Relaxed structures: P4/nmm SrTiN2(001) on I4/mmm Sr2TiO4(001)

5 cells of SrTiN2(001) on 5 of Sr2TiO4(001), with [1-20] along [2-10]; the film is strained by +0.1% and +0.1% in the plane and +0.1% along its normal. The learned potential PET-MAD placed the film on the substrate, for up to three pairs of terminations. DFT then relaxed up to 6 Å on each side of the interface, with the rest of the substrate held and the rest of the film rigid, and the same atoms of each slab alone.

The interface (60 N, 60 O, 60 Sr and 45 Ti atoms), relaxed in r2SCAN+rVV10:
225
Lattice="3.8813 7.7626 0 -7.7626 3.8813 0 0 0 53.76" pbc="T T F"
O -3.888 3.88 7.044
O -0.007 3.88 7.044
O -3.888 7.762 7.044
O -0.007 7.762 7.044
O 3.874 7.762 7.044
Sr -1.936 1.946 7.21
Sr -5.817 5.828 7.21
Sr -1.936 5.828 7.21
Sr 1.946 5.828 7.21
Sr -1.936 9.709 7.21
Ti 0.002 0.004 8.984
O -3.884 1.941 8.996
O -0.003 1.942 8.996
O -5.825 3.882 8.998
Ti -3.879 3.885 8.984
O -1.944 3.882 8.998
Ti 0.002 3.885 8.984
O 1.937 3.883 8.998
O -3.884 5.823 8.996
O -0.003 5.823 8.996
Ti -3.879 7.767 8.984
O -1.944 7.764 8.998
Ti 0.002 7.767 8.984
O 1.937 7.764 8.998
O -3.884 9.704 8.996
Sr -1.939 1.944 10.842
Sr -5.82 5.825 10.842
Sr -1.939 5.825 10.842
Sr 1.942 5.825 10.842
Sr -1.939 9.706 10.842
O -3.886 3.882 10.997
O -0.005 3.882 10.997
O -3.886 7.764 10.997
O -0.005 7.763 10.997
O 3.876 7.763 10.997
O -1.941 1.941 13.31
O -5.822 5.822 13.31
O -1.941 5.822 13.31
O 1.941 5.822 13.31
O -1.941 9.703 13.31
Sr 0 0 13.469
Sr -3.881 3.881 13.469
Sr 0 3.881 13.469
Sr -3.881 7.763 13.469
Sr 0 7.763 13.469
O -3.881 1.941 15.3
Ti -1.941 1.941 15.3
O 0 1.941 15.3
O -5.822 3.881 15.3
O -1.941 3.881 15.3
O 1.941 3.881 15.3
Ti -5.822 5.822 15.3
O -3.881 5.822 15.3
Ti -1.941 5.822 15.3
O 0 5.822 15.3
Ti 1.941 5.822 15.3
O -1.941 7.763 15.3
O 1.941 7.763 15.3
O -3.881 9.703 15.3
Ti -1.941 9.703 15.3
Sr 0 0 17.131
Sr -3.881 3.881 17.131
Sr 0 3.881 17.131
Sr -3.881 7.763 17.131
Sr 0 7.763 17.131
O -1.941 1.941 17.289
O -5.822 5.822 17.289
O -1.941 5.822 17.289
O 1.941 5.822 17.289
O -1.941 9.703 17.289
O -3.841 3.884 19.59
O -0.036 3.877 19.589
O -3.883 7.802 19.59
O 0.003 7.763 19.632
O -3.874 11.607 19.589
Sr -5.825 5.819 19.737
Sr -1.921 1.97 19.757
Sr -1.957 5.789 19.756
Sr 1.971 5.806 19.756
Sr -1.97 9.724 19.757
O 0.009 1.909 21.535
O -5.787 3.889 21.533
O 1.911 3.876 21.533
O -3.886 5.854 21.532
Ti 0.001 7.763 21.542
Ti 0.009 3.83 21.61
Ti -7.712 3.89 21.615
Ti -3.891 3.93 21.611
O -1.938 3.881 21.577
O 0.03 5.816 21.648
O -1.945 7.734 21.647
Ti -3.93 7.752 21.603
O 1.949 7.79 21.65
O -3.879 9.703 21.577
O -0.026 9.71 21.65
Sr -2.162 2.003 23.406
Sr -5.816 5.825 23.438
Sr -1.718 5.761 23.4
Sr 2 6.036 23.398
Sr -2.009 9.471 23.409
O -0.081 3.656 23.549
O -7.53 3.797 23.549
O -3.792 4.112 23.549
O -4.105 7.848 23.55
O 0.002 7.763 23.599
Sr -0.586 2.645 26.109
Sr -6.505 3.291 26.112
Sr -3.272 5.132 26.113
Sr 0.012 7.766 26.063
Sr -5.11 8.367 26.108
N -3.278 2.596 26.243
N -0.579 5.18 26.244
N -5.811 5.829 26.163
N 2.601 7.179 26.245
N -2.577 8.363 26.242
Ti -3.441 2.666 28.045
Ti -0.415 5.111 28.045
Ti -5.81 5.83 28.012
Ti 2.671 7.343 28.045
Ti -2.646 8.198 28.044
N 0.779 3.498 28.619
N -4.636 4.28 28.617
N -7.36 4.656 28.618
N -4.26 7.003 28.616
N -1.929 3.889 28.72
N -3.869 9.711 28.72
N -2.306 1.156 28.777
N 1.16 6.206 28.777
N -1.552 6.622 28.775
N -1.137 9.334 28.776
Ti -0.759 2.33 29.358
Ti -6.192 3.118 29.358
Ti -3.097 5.448 29.357
Ti 0.012 7.77 29.393
Ti -5.428 8.542 29.357
N -0.764 2.337 31.186
N -6.198 3.113 31.186
N -3.092 5.442 31.186
N 0.013 7.771 31.186
N -5.421 8.547 31.186
Sr -3.481 2.726 31.294
Sr -0.376 5.055 31.294
Sr -5.809 5.831 31.294
Sr 2.729 7.383 31.294
Sr -2.705 8.16 31.294
Sr -0.764 2.338 33.785
Sr -6.198 3.114 33.785
Sr -3.093 5.443 33.785
Sr 0.012 7.772 33.785
Sr -5.421 8.548 33.785
N -3.48 2.725 33.894
N -0.375 5.054 33.894
N -5.809 5.83 33.894
N 2.73 7.383 33.894
N -2.704 8.159 33.894
Ti -3.482 2.725 35.722
Ti -0.376 5.054 35.722
Ti -5.81 5.83 35.722
Ti 2.729 7.383 35.722
Ti -2.705 8.159 35.722
N -2.317 1.172 36.39
N 0.788 3.501 36.39
N -1.929 3.89 36.388
N -4.646 4.277 36.39
N -7.363 4.666 36.388
N 1.176 6.218 36.388
N -1.541 6.606 36.39
N -4.258 6.995 36.388
N -1.153 9.323 36.388
N -3.87 9.711 36.39
Ti -0.765 2.337 37.055
Ti -6.199 3.114 37.055
Ti -3.094 5.443 37.055
Ti 0.011 7.771 37.055
Ti -5.422 8.548 37.055
N -0.764 2.337 38.883
N -6.198 3.113 38.883
N -3.092 5.442 38.883
N 0.013 7.771 38.883
N -5.421 8.547 38.883
Sr -3.481 2.726 38.991
Sr -0.376 5.055 38.991
Sr -5.809 5.831 38.991
Sr 2.729 7.383 38.991
Sr -2.705 8.16 38.991
Sr -0.764 2.338 41.482
Sr -6.198 3.114 41.482
Sr -3.093 5.443 41.482
Sr 0.012 7.772 41.482
Sr -5.421 8.548 41.482
N -3.48 2.725 41.591
N -0.375 5.054 41.591
N -5.809 5.83 41.591
N 2.73 7.383 41.591
N -2.704 8.159 41.591
Ti -3.481 2.727 43.418
Ti -0.376 5.055 43.418
Ti -5.81 5.832 43.418
Ti 2.729 7.384 43.418
Ti -2.705 8.16 43.418
N -2.319 1.174 44.074
N 0.786 3.503 44.074
N -1.931 3.89 44.074
N -4.648 4.279 44.074
N -7.365 4.667 44.074
N 1.174 6.219 44.074
N -1.543 6.608 44.074
N -4.26 6.995 44.074
N -1.155 9.324 44.074
N -3.871 9.713 44.074
Ti -0.761 2.341 44.734
Ti -6.195 3.117 44.734
Ti -3.09 5.446 44.734
Ti 0.015 7.775 44.734
Ti -5.419 8.551 44.734
N -0.758 2.339 46.549
N -6.192 3.115 46.549
N -3.087 5.444 46.549
N 0.018 7.773 46.549
N -5.415 8.549 46.549
Sr -3.472 2.732 46.702
Sr -0.367 5.06 46.702
Sr -5.801 5.837 46.702
Sr 2.738 7.389 46.702
Sr -2.696 8.165 46.702

The strained slab of P4/nmm SrTiN2(001) alone (60 N, 30 Sr and 30 Ti atoms), relaxed in r2SCAN+rVV10:
120
Lattice="3.8813 7.7626 0 -7.7626 3.8813 0 0 0 34.56" pbc="T T F"
Sr -0.761 2.34 6.993
Sr -6.195 3.116 6.993
Sr -3.09 5.445 6.993
Sr 0.015 7.774 6.993
Sr -5.419 8.55 6.993
N -3.479 2.727 7.115
N -0.374 5.056 7.115
N -5.808 5.832 7.115
N 2.731 7.385 7.115
N -2.703 8.161 7.115
Ti -3.479 2.727 8.926
Ti -0.374 5.056 8.926
Ti -5.808 5.832 8.926
Ti 2.731 7.385 8.926
Ti -2.702 8.161 8.926
N -2.314 1.175 9.591
N 0.791 3.504 9.591
N -1.926 3.892 9.591
N -4.643 4.28 9.591
N -7.36 4.668 9.591
N 1.179 6.22 9.591
N -1.538 6.609 9.591
N -4.255 6.997 9.591
N -1.15 9.325 9.591
N -3.867 9.714 9.591
Ti -0.762 2.339 10.257
Ti -6.196 3.116 10.257
Ti -3.091 5.444 10.257
Ti 0.014 7.773 10.257
Ti -5.419 8.55 10.257
N -0.762 2.34 12.077
N -6.196 3.116 12.077
N -3.09 5.444 12.077
N 0.015 7.773 12.077
N -5.419 8.55 12.077
Sr -3.479 2.729 12.186
Sr -0.374 5.057 12.186
Sr -5.808 5.834 12.186
Sr 2.731 7.386 12.186
Sr -2.703 8.162 12.186
Sr -0.762 2.341 14.677
Sr -6.196 3.117 14.677
Sr -3.091 5.446 14.677
Sr 0.014 7.774 14.677
Sr -5.419 8.551 14.677
N -3.478 2.728 14.785
N -0.373 5.056 14.785
N -5.807 5.833 14.785
N 2.732 7.385 14.785
N -2.702 8.162 14.785
Ti -3.479 2.728 16.613
Ti -0.374 5.057 16.613
Ti -5.808 5.833 16.613
Ti 2.731 7.385 16.613
Ti -2.703 8.162 16.613
N -2.315 1.175 17.281
N 0.79 3.504 17.281
N -1.927 3.892 17.279
N -4.644 4.28 17.281
N -7.361 4.669 17.279
N 1.178 6.221 17.279
N -1.539 6.609 17.281
N -4.256 6.997 17.279
N -1.15 9.326 17.279
N -3.868 9.714 17.281
Ti -0.763 2.34 17.946
Ti -6.197 3.117 17.946
Ti -3.091 5.445 17.946
Ti 0.014 7.774 17.946
Ti -5.42 8.55 17.946
N -0.762 2.34 19.774
N -6.196 3.116 19.774
N -3.09 5.444 19.774
N 0.015 7.773 19.774
N -5.419 8.55 19.774
Sr -3.479 2.729 19.883
Sr -0.374 5.057 19.883
Sr -5.808 5.834 19.883
Sr 2.731 7.386 19.883
Sr -2.703 8.162 19.883
Sr -0.762 2.341 22.373
Sr -6.196 3.117 22.373
Sr -3.091 5.446 22.373
Sr 0.014 7.774 22.373
Sr -5.419 8.551 22.373
N -3.478 2.728 22.482
N -0.373 5.056 22.482
N -5.807 5.833 22.482
N 2.732 7.385 22.482
N -2.702 8.162 22.482
Ti -3.479 2.729 24.309
Ti -0.374 5.058 24.309
Ti -5.808 5.834 24.309
Ti 2.731 7.387 24.309
Ti -2.703 8.163 24.309
N -2.317 1.177 24.966
N 0.788 3.506 24.966
N -1.929 3.893 24.965
N -4.646 4.282 24.966
N -7.363 4.669 24.965
N 1.176 6.222 24.965
N -1.541 6.611 24.966
N -4.258 6.998 24.965
N -1.153 9.327 24.965
N -3.869 9.716 24.966
Ti -0.759 2.344 25.625
Ti -6.193 3.12 25.625
Ti -3.088 5.449 25.625
Ti 0.017 7.777 25.625
Ti -5.417 8.554 25.625
N -0.756 2.342 27.44
N -6.19 3.118 27.44
N -3.085 5.447 27.44
N 0.02 7.776 27.44
N -5.413 8.552 27.44
Sr -3.47 2.734 27.594
Sr -0.365 5.063 27.594
Sr -5.799 5.839 27.594
Sr 2.74 7.392 27.594
Sr -2.694 8.168 27.594
